Relaxed structures: W(110) on MgO(001) (rock salt structure)

The metal film is strained to fit the substrate, and the learned potential PET-MAD placed it. DFT then relaxed the substrate's upper half and the film's two nearest planes, with the rest of the film rigid.

The substrate's slab alone (40 Mg and 40 O atoms), relaxed in r2SCAN+rVV10:
80
Lattice="-5.9329 5.9329 0 -8.8994 -5.9329 0 0 0 26.8551" pbc="T T F"
O -7.416 -4.45 5.5
Mg -8.899 -2.967 5.54
Mg -5.933 -2.967 5.54
O -10.383 -1.483 5.5
O -7.416 -1.483 5.5
O -4.45 -1.483 5.5
Mg -11.866 0 5.54
Mg -8.899 0 5.54
Mg -5.933 0 5.54
Mg -2.966 0 5.54
Mg 0 0 5.54
O -10.383 1.483 5.5
O -7.416 1.483 5.5
O -4.45 1.483 5.5
O -1.483 1.483 5.5
Mg -8.899 2.966 5.54
Mg -5.933 2.966 5.54
Mg -2.966 2.966 5.54
O -7.416 4.45 5.5
O -4.45 4.45 5.5
Mg -7.416 -4.45 7.622
O -8.899 -2.966 7.622
O -5.933 -2.966 7.622
Mg -10.383 -1.483 7.622
Mg -7.416 -1.483 7.622
Mg -4.45 -1.483 7.622
O -11.866 0 7.622
O -8.899 0 7.622
O -5.933 0 7.622
O -2.966 0 7.622
O 0 0 7.622
Mg -10.383 1.483 7.622
Mg -7.416 1.483 7.622
Mg -4.45 1.483 7.622
Mg -1.483 1.483 7.622
O -8.899 2.966 7.622
O -5.933 2.967 7.622
O -2.966 2.967 7.622
Mg -7.416 4.45 7.622
Mg -4.45 4.45 7.622
O -7.416 -4.45 9.72
Mg -8.899 -2.966 9.72
Mg -5.933 -2.966 9.72
O -10.383 -1.483 9.72
O -7.416 -1.483 9.72
O -4.45 -1.483 9.72
Mg -11.866 0 9.72
Mg -8.899 0 9.72
Mg -5.933 0 9.72
Mg -2.966 0 9.72
Mg 0 0 9.72
O -10.383 1.483 9.72
O -7.416 1.483 9.72
O -4.45 1.483 9.72
O -1.483 1.483 9.72
Mg -8.899 2.966 9.72
Mg -5.933 2.967 9.72
Mg -2.966 2.967 9.72
O -7.416 4.45 9.72
O -4.45 4.45 9.72
Mg -7.416 -4.45 11.801
O -8.899 -2.967 11.841
O -5.933 -2.967 11.841
Mg -10.383 -1.483 11.801
Mg -7.416 -1.483 11.801
Mg -4.45 -1.483 11.801
O -11.866 0 11.841
O -8.899 0 11.841
O -5.933 0 11.841
O -2.967 0 11.841
O 0 0 11.841
Mg -10.383 1.483 11.801
Mg -7.416 1.483 11.801
Mg -4.45 1.483 11.801
Mg -1.483 1.483 11.801
O -8.899 2.966 11.841
O -5.933 2.967 11.841
O -2.967 2.967 11.841
Mg -7.416 4.45 11.801
Mg -4.45 4.45 11.801

The strained film alone (48 W atoms), relaxed in r2SCAN+rVV10:
48
Lattice="-5.9329 5.9329 0 -8.8994 -5.9329 0 0 0 26.8551" pbc="T T F"
W -8.189 -4.82 14.272
W -10.167 -2.842 14.272
W -6.953 -2.348 14.272
W -3.739 -1.854 14.272
W -12.144 -0.865 14.272
W -8.931 -0.37 14.272
W -5.717 0.124 14.272
W -2.503 0.618 14.272
W -10.908 1.607 14.272
W -7.695 2.102 14.272
W -4.481 2.596 14.272
W -6.459 4.574 14.272
W -8.57 -2.595 16.395
W -5.356 -2.101 16.395
W -10.548 -0.617 16.395
W -7.334 -0.123 16.395
W -4.12 0.371 16.395
W -0.907 0.866 16.395
W -12.525 1.36 16.395
W -9.312 1.855 16.395
W -6.098 2.349 16.395
W -2.884 2.843 16.395
W -8.076 4.327 16.395
W -4.862 4.821 16.395
W -8.202 -4.817 18.599
W -10.18 -2.839 18.599
W -6.966 -2.345 18.599
W -3.752 -1.85 18.599
W -12.157 -0.862 18.599
W -8.944 -0.367 18.599
W -5.73 0.127 18.599
W -2.516 0.622 18.599
W -10.921 1.611 18.599
W -7.708 2.105 18.599
W -4.494 2.599 18.599
W -6.472 4.577 18.599
W -8.573 -2.592 20.835
W -5.359 -2.098 20.835
W -10.551 -0.614 20.835
W -7.337 -0.12 20.835
W -4.123 0.374 20.835
W -0.909 0.869 20.835
W -12.528 1.363 20.835
W -9.315 1.858 20.835
W -6.101 2.352 20.835
W -2.887 2.847 20.835
W -8.079 4.33 20.835
W -4.865 4.824 20.835
